Relaxed crystal structures

CuInTe2 (I-42d), no spin, relaxed in HSE06+D3:
{"group": "I-42d", "cell": {"a": 6.141, "c": 12.29}, "sites": [["Cu", "4a", 0, 0, 0], ["In", "4b", 0, 0, 0.5], ["Te", "8d", 0.2202, 0.25, 0.125]]}

AgInTe2 (I-42d), relaxed in HSE06+D3:
{"group": "I-42d", "cell": {"a": 6.414, "c": 12.572}, "sites": [["Ag", "4a", 0, 0, 0], ["In", "4b", 0, 0, 0.5], ["Te", "8d", 0.2473, 0.25, 0.125]]}
